Relaxed structures: P4/nmm HfSiS(001) on P-4m2 Si3Ge(110) [diamond structure (100)]

5 cells of HfSiS(001) on 2 of Si3Ge(110), with [120] along [1-1-1]; the film is strained by −1.1% and −1.6% in the plane and +1.4% along its normal. The learned potential PET-MAD placed the film on the substrate, for up to three pairs of terminations. DFT then relaxed up to 6 Å on each side of the interface, with the rest of the substrate held and the rest of the film rigid, and the same atoms of each slab alone.

The interface (18 Ge, 8 H, 20 Hf, 20 S and 74 Si atoms), relaxed in r2SCAN+rVV10:
140
Lattice="5.4703 5.496 0 -5.4703 5.496 0 0 0 56" pbc="T T F"
H -0.571 2.248 7.377
H -2.29 6.045 7.383
H 3.181 6.045 7.383
H -0.571 7.744 7.377
Si -1.432 6.9 8.25
Si 4.038 6.9 8.25
H -4.695 4.767 8.629
H 0.775 4.768 8.629
H -3.507 3.562 8.764
H 1.963 3.562 8.764
Ge -0.071 0.074 9.612
Ge -0.071 5.57 9.612
Si -2.695 2.713 9.67
Si -2.695 8.209 9.67
Si 1.348 1.402 10.984
Si -1.345 4.102 10.984
Si 1.348 6.898 10.984
Si -1.345 9.598 10.984
Ge -2.741 5.493 12.348
Ge 2.729 5.493 12.348
Si 0.007 2.755 12.364
Si 0.007 8.251 12.364
Si -1.372 1.408 13.719
Si 1.374 4.09 13.729
Si -1.372 6.904 13.719
Si 1.374 9.586 13.729
Ge 0 0 15.092
Si -2.735 2.748 15.092
Si 2.735 2.748 15.092
Ge 0 5.496 15.092
Si 1.368 1.401 16.46
Si -1.368 4.095 16.46
Si 1.368 6.897 16.46
Si -1.368 9.591 16.46
Si 0 2.748 17.827
Ge -2.735 5.496 17.827
Ge 2.735 5.496 17.827
Si 0 8.244 17.827
Si -1.368 1.401 19.195
Si 1.368 4.095 19.195
Si -1.368 6.897 19.195
Si 1.368 9.591 19.195
Ge 0 0 20.562
Si -2.735 2.748 20.562
Si 2.735 2.748 20.562
Ge 0 5.496 20.562
Si 1.368 1.401 21.93
Si -1.368 4.095 21.93
Si 1.368 6.897 21.93
Si -1.368 9.591 21.93
Si 0 2.748 23.298
Ge -2.735 5.496 23.298
Ge 2.735 5.496 23.298
Si 0 8.244 23.298
Si -1.368 1.401 24.665
Si 1.368 4.095 24.665
Si -1.368 6.897 24.665
Si 1.368 9.591 24.665
Ge 0 0 26.033
Si -2.735 2.748 26.033
Si 2.735 2.748 26.033
Ge 0 5.496 26.033
Si 1.368 1.406 27.416
Si -1.372 4.102 27.392
Si 1.377 6.892 27.406
Si -1.369 9.584 27.394
Si 0.011 2.801 28.765
Ge 2.721 5.445 28.781
Ge -2.701 5.503 28.781
Si -0.027 8.227 28.756
Si -1.376 1.425 30.093
Si 1.359 9.576 30.12
Si 1.341 4.108 30.231
Si -1.338 6.884 30.189
Ge 5.446 5.518 31.456
Si -2.862 8.091 31.516
Si 2.691 8.189 31.464
Ge 0.171 5.683 31.643
Si -1.65 4.382 32.678
Si -1.224 9.332 32.703
S -0.366 3.529 34.384
S 2.947 4.701 34.383
S -4.735 5.802 34.389
S -1.45 6.867 34.439
S 1.852 7.934 34.38
Hf 1.867 2.43 35.386
Hf -2.55 4.673 35.364
Hf 0.715 5.807 35.374
Hf 4.026 6.866 35.416
Hf -0.333 9.055 35.367
Si 0.201 1.921 37.528
Si -1.992 3.025 37.526
Si 1.292 4.118 37.498
Si -0.896 5.217 37.525
Si 4.576 5.211 37.526
Si -3.086 6.311 37.536
Si 2.383 6.314 37.525
Si 0.2 7.416 37.536
Si -1.989 8.514 37.528
Si 1.292 9.613 37.532
Hf -0.349 3.567 39.686
Hf 2.933 4.667 39.686
Hf -4.725 5.766 39.686
Hf -1.443 6.865 39.686
Hf 1.839 7.964 39.686
S 1.84 2.468 40.601
S -2.537 4.667 40.601
S 0.746 5.766 40.601
S 4.028 6.865 40.601
S -0.348 9.063 40.601
S -0.349 3.567 42.571
S 2.933 4.667 42.571
S -4.726 5.766 42.571
S -1.443 6.865 42.571
S 1.839 7.964 42.571
Hf 1.839 2.468 43.487
Hf -2.538 4.667 43.487
Hf 0.744 5.766 43.487
Hf 4.027 6.865 43.487
Hf -0.35 9.063 43.487
Si 0.199 1.92 45.623
Si -1.989 3.019 45.621
Si 1.293 4.118 45.621
Si -0.895 5.217 45.623
Si 4.575 5.218 45.621
Si -3.083 6.317 45.621
Si 2.387 6.316 45.623
Si 0.199 7.416 45.621
Si -1.989 8.515 45.623
Si 1.293 9.614 45.623
Hf -0.349 3.568 47.748
Hf 2.933 4.668 47.748
Hf -4.725 5.767 47.748
Hf -1.443 6.866 47.748
Hf 1.839 7.965 47.748
S 1.84 2.469 48.748
S -2.536 4.668 48.748
S 0.746 5.767 48.748
S 4.028 6.866 48.748
S -0.348 9.064 48.748

The strained slab of P4/nmm HfSiS(001) alone (20 Hf, 20 S and 20 Si atoms), relaxed in r2SCAN+rVV10:
60
Lattice="5.4703 5.496 0 -5.4703 5.496 0 0 0 28" pbc="T T F"
S -0.351 3.563 6.787
S 2.931 4.662 6.787
S -4.727 5.761 6.787
S -1.445 6.86 6.787
S 1.837 7.96 6.787
Hf 1.837 2.464 7.806
Hf -2.539 4.662 7.806
Hf 0.743 5.761 7.806
Hf 4.025 6.861 7.806
Hf -0.351 9.059 7.806
Si 0.196 1.914 9.944
Si -1.992 3.013 9.942
Si 1.29 4.113 9.942
Si -0.898 5.212 9.944
Si 4.572 5.212 9.942
Si -3.086 6.311 9.941
Si 2.384 6.311 9.944
Si 0.196 7.41 9.942
Si -1.992 8.509 9.944
Si 1.29 9.608 9.944
Hf -0.351 3.562 12.098
Hf 2.931 4.662 12.098
Hf -4.727 5.761 12.098
Hf -1.445 6.86 12.098
Hf 1.837 7.959 12.098
S 1.838 2.463 13.013
S -2.539 4.662 13.013
S 0.744 5.761 13.013
S 4.026 6.86 13.013
S -0.35 9.059 13.013
S -0.351 3.562 14.982
S 2.931 4.662 14.982
S -4.728 5.761 14.982
S -1.445 6.86 14.982
S 1.837 7.959 14.982
Hf 1.836 2.463 15.899
Hf -2.54 4.662 15.899
Hf 0.742 5.761 15.899
Hf 4.025 6.86 15.899
Hf -0.352 9.059 15.899
Si 0.197 1.915 18.036
Si -1.991 3.014 18.033
Si 1.291 4.113 18.033
Si -0.897 5.212 18.036
Si 4.573 5.213 18.033
Si -3.085 6.312 18.033
Si 2.385 6.311 18.036
Si 0.197 7.411 18.033
Si -1.991 8.51 18.036
Si 1.291 9.609 18.036
Hf -0.351 3.563 20.16
Hf 2.931 4.663 20.16
Hf -4.727 5.762 20.16
Hf -1.445 6.861 20.16
Hf 1.837 7.96 20.16
S 1.838 2.464 21.16
S -2.538 4.663 21.16
S 0.744 5.762 21.16
S 4.026 6.861 21.16
S -0.35 9.059 21.16
